Relaxed surfaces of Bi2PbTe4 (R-3m)

Miller indices refer to the conventional cell with roughly a = 4.4 Å, c = 42.9 Å. A slab's termination, or an adsorbate's site, needn't be the most stable one. Unless it was free, the lattice is the bulk crystal's, which may come from another functional.

A (0001) slab (Bi2PbTe4), relaxed in r2SCAN+rVV10:
7
Lattice="4.4448 0 0 -2.2224 3.8494 0 0 0 25.7503" pbc="T T F"
Te 0 0 7.247
Bi 0 2.566 8.899
Te 2.222 1.283 10.94
Pb 0 0 12.875
Te 0 2.566 14.81
Bi 2.222 1.283 16.851
Te 0 0 18.503
